Relaxed crystal structures

Gd3Mg2AlSi2O12 (I41/acd), relaxed in r2SCAN:
{"group": "I4_1/acd", "origin": 2, "cell": {"a": 12.177, "c": 12.255}, "sites": [["Gd", "16e", 0.1243, 0, 0.25], ["Gd", "8b", 0, 0.25, 0.125], ["Mg", "16c", 0, 0, 0], ["Si", "16e", 0.3747, 0, 0.25], ["Al", "8a", 0, 0.25, 0.375], ["O", "32g", 0.9595, 0.0503, 0.1585], ["O", "32g", 0.1594, 0.9604, 0.0531], ["O", "32g", 0.0575, 0.1552, 0.9707]]}

CaGd2Mg2Si3O12 (I41/acd), relaxed in r2SCAN:
{"group": "I4_1/acd", "origin": 2, "cell": {"a": 12.125, "c": 12.129}, "sites": [["Gd", "16e", 0.1211, 0, 0.25], ["Ca", "8b", 0, 0.25, 0.125], ["Mg", "16c", 0, 0, 0], ["Si", "16e", 0.3734, 0, 0.25], ["Si", "8a", 0, 0.25, 0.375], ["O", "32g", 0.9591, 0.0493, 0.1577], ["O", "32g", 0.1587, 0.9635, 0.052], ["O", "32g", 0.0551, 0.1591, 0.9601]]}

CaLa2Gd2MgSi2O12 (I41/acd), relaxed in r2SCAN:
{"group": "I4_1/acd", "origin": 2, "cell": {"a": 12.961, "c": 13.077}, "sites": [["La", "16e", 0.1203, 0, 0.25], ["Ca", "8b", 0, 0.25, 0.125], ["Gd", "16c", 0, 0, 0], ["Si", "16e", 0.3727, 0, 0.25], ["Mg", "8a", 0, 0.25, 0.375], ["O", "32g", 0.9513, 0.0459, 0.1633], ["O", "32g", 0.1656, 0.9572, 0.0521], ["O", "32g", 0.067, 0.1579, 0.9812]]}

La2Gd2Si2O7S3 (I41/amd), relaxed in r2SCAN:
{"group": "I4_1/amd", "origin": 2, "cell": {"a": 11.96, "c": 14.119}, "sites": [["La", "16h", 0, 0.0125, 0.3401], ["Gd", "16g", 0.1705, 0.4205, 0.875], ["S", "16f", 0.3472, 0, 0], ["S", "4b", 0, 0.25, 0.375], ["S", "4a", 0, 0.75, 0.125], ["Si", "16h", 0, 0.1244, 0.0916], ["O", "32i", 0.1188, 0.1074, 0.0384], ["O", "16h", 0, 0.0205, 0.168], ["O", "8e", 0, 0.25, 0.1394]]}

NaGd2Al3Si2O12 (I41/acd), relaxed in r2SCAN:
{"group": "I4_1/acd", "origin": 2, "cell": {"a": 11.942, "c": 11.959}, "sites": [["Gd", "16e", 0.1208, 0, 0.25], ["Na", "8b", 0, 0.25, 0.125], ["Al", "16c", 0, 0, 0], ["Si", "16e", 0.375, 0, 0.25], ["Al", "8a", 0, 0.25, 0.375], ["O", "32g", 0.9597, 0.0408, 0.1516], ["O", "32g", 0.1537, 0.9624, 0.0472], ["O", "32g", 0.0523, 0.1445, 0.9688]]}

CaGd2BeAl2Si2O12 (I41/acd), relaxed in HSE06:
{"group": "I4_1/acd", "origin": 2, "cell": {"a": 11.883, "c": 11.89}, "sites": [["Gd", "16e", 0.1205, 0, 0.25], ["Ca", "8b", 0, 0.25, 0.125], ["Al", "16c", 0, 0, 0], ["Si", "16e", 0.3739, 0, 0.25], ["Be", "8a", 0, 0.25, 0.375], ["O", "32g", 0.9587, 0.0445, 0.1523], ["O", "32g", 0.1543, 0.9635, 0.0483], ["O", "32g", 0.05, 0.1461, 0.968]]}

Gd2Al2Si3O12 (I41/acd), relaxed in r2SCAN:
{"group": "I4_1/acd", "origin": 2, "cell": {"a": 11.866, "c": 11.798}, "sites": [["Gd", "16e", 0.1158, 0, 0.25], ["Al", "16c", 0, 0, 0], ["Si", "16e", 0.372, 0, 0.25], ["Si", "8a", 0, 0.25, 0.375], ["O", "32g", 0.9571, 0.0395, 0.1503], ["O", "32g", 0.1528, 0.9672, 0.0465], ["O", "32g", 0.0497, 0.1491, 0.9583]]}

NaLiGd2Mg2Si2O8F4 (I41/acd), relaxed in r2SCAN:
{"group": "I4_1/acd", "origin": 2, "cell": {"a": 12.186, "c": 12.198}, "sites": [["Gd", "16e", 0.1229, 0, 0.25], ["Na", "8b", 0, 0.25, 0.125], ["Mg", "16c", 0, 0, 0], ["Si", "16e", 0.3764, 0, 0.25], ["Li", "8a", 0, 0.25, 0.375], ["O", "32g", 0.9619, 0.0419, 0.156], ["O", "32g", 0.1581, 0.9594, 0.0521], ["F", "32g", 0.0611, 0.1516, 0.9769]]}

LiGdMgSiO4F2 (I41/acd), relaxed in HSE06:
{"group": "I4_1/acd", "origin": 2, "cell": {"a": 12.174, "c": 12.124}, "sites": [["Gd", "16e", 0.1212, 0, 0.25], ["Li", "8b", 0, 0.25, 0.125], ["Mg", "16c", 0, 0, 0], ["Si", "16e", 0.375, 0, 0.25], ["Li", "8a", 0, 0.25, 0.375], ["O", "32g", 0.9605, 0.0396, 0.1552], ["O", "32g", 0.158, 0.9604, 0.0523], ["F", "32g", 0.0593, 0.1555, 0.985]]}

NaLi2Gd2AlSi2O8F4 (Ibca), relaxed in HSE06:
{"group": "Ibca", "cell": {"a": 12.042, "b": 12.193, "c": 11.949}, "sites": [["Gd", "8c", 0.1342, 0, 0.25], ["Gd", "8d", 0.25, 0.1384, 0], ["Na", "8e", 0, 0.25, 0.1331], ["Al", "8a", 0, 0, 0], ["Li", "8b", 0.25, 0.25, 0.25], ["Si", "8c", 0.3819, 0, 0.25], ["Si", "8d", 0.25, 0.879, 0], ["Li", "8e", 0, 0.25, 0.3717], ["O", "16f", 0.9699, 0.0336, 0.15], ["O", "16f", 0.1519, 0.9667, 0.0441], ["F", "16f", 0.0497, 0.1433, 0.9813], ["O", "16f", 0.2032, 0.2954, 0.0934], ["O", "16f", 0.2973, 0.0887, 0.1923], ["F", "16f", 0.0961, 0.1817, 0.2769]]}

Li2CaGd4Mg4Si4O16F8 (I4122), relaxed in HSE06:
{"group": "I4_122", "cell": {"a": 12.224, "c": 12.248}, "sites": [["Gd", "8f", 0.8743, 0.25, 0.125], ["Gd", "8f", 0.3798, 0.25, 0.125], ["Ca", "4a", 0, 0, 0], ["Mg", "16g", -0.0009, 0.7455, 0.8735], ["Si", "8f", 0.624, 0.25, 0.125], ["Si", "8f", 0.1236, 0.25, 0.125], ["Li", "8c", 0, 0, 0.2637], ["O", "16g", 0.9633, 0.7975, 0.0335], ["O", "16g", 0.0393, 0.716, 0.7202], ["O", "16g", 0.1583, 0.7115, 0.9263], ["O", "16g", 0.8412, 0.7918, 0.8235], ["F", "16g", 0.0598, 0.9026, 0.8535], ["F", "16g", 0.9354, 0.6025, 0.9033]]}

NaLi3CaGd4Mg3Si4O16F8 (C2), relaxed in HSE06:
{"group": "I2", "cell": {"a": 12.191, "b": 12.227, "c": 12.204, "beta": 90.28}, "sites": [["Gd", "4c", 0.2499, 0.125, 0.8771], ["Gd", "4c", 0.3701, 0.3788, 0.7467], ["Gd", "4c", 0.2506, 0.1378, 0.3803], ["Gd", "4c", 0.8729, 0.383, 0.7461], ["Ca", "2a", 0, 0.0015, 0], ["Ca", "2b", 0.5, 0.2566, 0], ["Na", "2a", 0, 0.5052, 0], ["Na", "2b", 0.5, 0.7604, 0], ["Li", "2a", 0, 0.2605, 0], ["Li", "2b", 0.5, 0.5133, 0], ["Li", "2b", 0.5, 0.9965, 0], ["Li", "2a", 0, 0.7526, 0], ["Li", "4c", 0.7436, 0.8776, 0.0023], ["Mg", "4c", 0.4994, 0.13, 0.252], ["Mg", "4c", 0.7526, 0.3823, -0.0003], ["Mg", "4c", 0.0005, 0.1322, 0.2526], ["Si", "4c", 0.249, 0.1309, 0.6245], ["Si", "4c", 0.1209, 0.382, 0.752], ["Si", "4c", 0.2482, 0.1321, 0.1241], ["Si", "4c", 0.6209, 0.3802, 0.7527], ["O", "4c", 0.8027, 0.0432, 0.9615], ["O", "4c", 0.4663, 0.2887, 0.1997], ["O", "4c", 0.7016, 0.2234, 0.9622], ["O", "4c", 0.0344, 0.9725, 0.2059], ["O", "4c", 0.7061, 0.7233, 0.0403], ["O", "4c", 0.5349, 0.975, 0.2936], ["O", "4c", 0.7925, 0.5374, 0.0397], ["O", "4c", 0.9642, 0.2882, 0.2896], ["O", "4c", 0.7068, 0.9367, 0.1632], ["O", "4c", 0.6588, 0.1817, 0.2881], ["O", "4c", 0.7923, 0.3277, 0.157], ["O", "4c", 0.8423, 0.0784, 0.2891], ["O", "4c", 0.7957, 0.8251, 0.8361], ["O", "4c", 0.3405, 0.0803, 0.2091], ["O", "4c", 0.7061, 0.4347, 0.8433], ["O", "4c", 0.1581, 0.1849, 0.2099], ["F", "4c", 0.9049, 0.856, 0.0634], ["F", "4c", 0.5582, 0.1078, 0.0973], ["F", "4c", 0.5986, 0.4045, 0.0592], ["F", "4c", 0.9423, 0.1524, 0.0985], ["F", "4c", 0.5989, 0.9058, 0.936], ["F", "4c", 0.4402, 0.1544, 0.401], ["F", "4c", 0.9001, 0.3567, 0.9383], ["F", "4c", 0.0609, 0.109, 0.4012]]}

Li4CaGd4Mg3Si4O16F8 (P1), relaxed in r2SCAN:
{"group": "P1", "cell": {"a": 10.56, "b": 10.515, "c": 10.547, "alpha": 109.36, "beta": 109.74, "gamma": 109.36}, "sites": [["Gd", "1a", 0.002, 0.127, 0.375], ["Gd", "1a", 0.2483, 0.8721, 0.877], ["Gd", "1a", 0.1259, 0.117, 0.7505], ["Gd", "1a", 0.632, 0.8812, 0.008], ["Gd", "1a", 0.5183, 0.6313, 0.3881], ["Gd", "1a", 0.7561, 0.368, 0.8886], ["Gd", "1a", 0.1284, 0.6181, 0.2551], ["Gd", "1a", 0.6366, 0.377, 0.5065], ["Ca", "1a", 0.0021, 0.0013, 0.0028], ["Ca", "1a", 0.2559, 0.4993, 0.758], ["Li", "1a", 0.4704, -0.0006, 0.5428], ["Li", "1a", 0.8121, 0.5826, 0.3174], ["Li", "1a", 0.2674, 0.0007, 0.2635], ["Li", "1a", 0.5183, 0.5, 0.0184], ["Li", "1a", 0.9893, 0.4933, 0.4916], ["Li", "1a", 0.748, -0.0013, 0.7483], ["Li", "1a", 0.8781, 0.7467, 0.6295], ["Li", "1a", 0.872, 0.2553, 0.1359], ["Mg", "1a", 0.3793, 0.7478, 0.6284], ["Mg", "1a", 0.8751, 0.2449, 0.6305], ["Mg", "1a", 0.3839, 0.7534, 0.1383], ["Mg", "1a", 0.3829, 0.2489, 0.6304], ["Mg", "1a", 0.3868, 0.2541, 0.1327], ["Mg", "1a", 0.8812, 0.7471, 0.1315], ["Si", "1a", 0.7575, 0.8723, 0.3794], ["Si", "1a", 0.5043, 0.122, 0.8796], ["Si", "1a", 0.1347, 0.8752, 0.5053], ["Si", "1a", 0.63, 0.1255, 0.2596], ["Si", "1a", 0.2555, 0.3716, 0.38], ["Si", "1a", 0.0075, 0.6267, 0.8836], ["Si", "1a", 0.1326, 0.3727, 0.0019], ["Si", "1a", 0.628, 0.6252, 0.7591], ["O", "1a", 0.0027, 0.7629, 0.8442], ["O", "1a", 0.0799, 0.2362, 0.2395], ["O", "1a", 0.4873, 0.6636, 0.7532], ["O", "1a", 0.0879, 0.3334, 0.8223], ["O", "1a", 0.1861, 0.6629, 0.9266], ["O", "1a", 0.2618, 0.3362, 0.5229], ["O", "1a", 0.1783, 0.2389, 0.0083], ["O", "1a", 0.768, 0.7583, 0.9383], ["O", "1a", 0.769, 0.744, 0.4278], ["O", "1a", 0.6817, 0.2463, 0.0117], ["O", "1a", 0.2721, 0.8344, 0.5117], ["O", "1a", 0.6865, 0.1731, 0.4399], ["O", "1a", 0.5789, 0.8279, 0.3276], ["O", "1a", 0.4923, 0.1587, 0.7379], ["O", "1a", 0.5728, 0.2486, 0.2497], ["O", "1a", 0.9954, 0.7454, 0.3277], ["O", "1a", 0.1004, 0.8696, 0.6449], ["O", "1a", 0.7736, 0.1292, 0.2272], ["O", "1a", 0.4662, 0.9415, 0.8379], ["O", "1a", 0.8943, 0.0517, 0.5241], ["O", "1a", 0.4843, 0.9466, 0.1192], ["O", "1a", 0.1705, 0.0521, 0.5354], ["O", "1a", 0.367, 0.1307, 0.9198], ["O", "1a", 0.7916, 0.8685, 0.2355], ["O", "1a", 0.6622, 0.633, 0.6208], ["O", "1a", 0.9879, 0.3669, 0.0295], ["O", "1a", 0.2874, 0.5491, 0.4202], ["O", "1a", 0.8713, 0.4499, 0.7384], ["O", "1a", 0.2782, 0.5485, 0.1417], ["O", "1a", 0.5918, 0.4493, 0.7297], ["O", "1a", 0.3942, 0.3659, 0.3437], ["O", "1a", 0.9763, 0.6323, 0.0284], ["F", "1a", 0.9169, 0.9668, 0.7593], ["F", "1a", 0.7901, 0.0283, 0.9472], ["F", "1a", 0.2008, 0.6522, 0.6626], ["F", "1a", 0.0098, 0.3431, 0.5493], ["F", "1a", 0.4648, 0.6563, 0.0038], ["F", "1a", 0.3474, 0.342, 0.8084], ["F", "1a", 0.2509, 0.0396, 0.0948], ["F", "1a", 0.0577, 0.9594, 0.2122], ["F", "1a", 0.8365, 0.5369, 0.4939], ["F", "1a", 0.9621, 0.4699, 0.3044], ["F", "1a", 0.5477, 0.8453, 0.5892], ["F", "1a", 0.7449, 0.1563, 0.7103], ["F", "1a", 0.2991, 0.8388, 0.264], ["F", "1a", 0.4239, 0.1556, 0.4632], ["F", "1a", 0.5131, 0.4646, 0.1747], ["F", "1a", 0.7142, 0.539, 0.058]]}
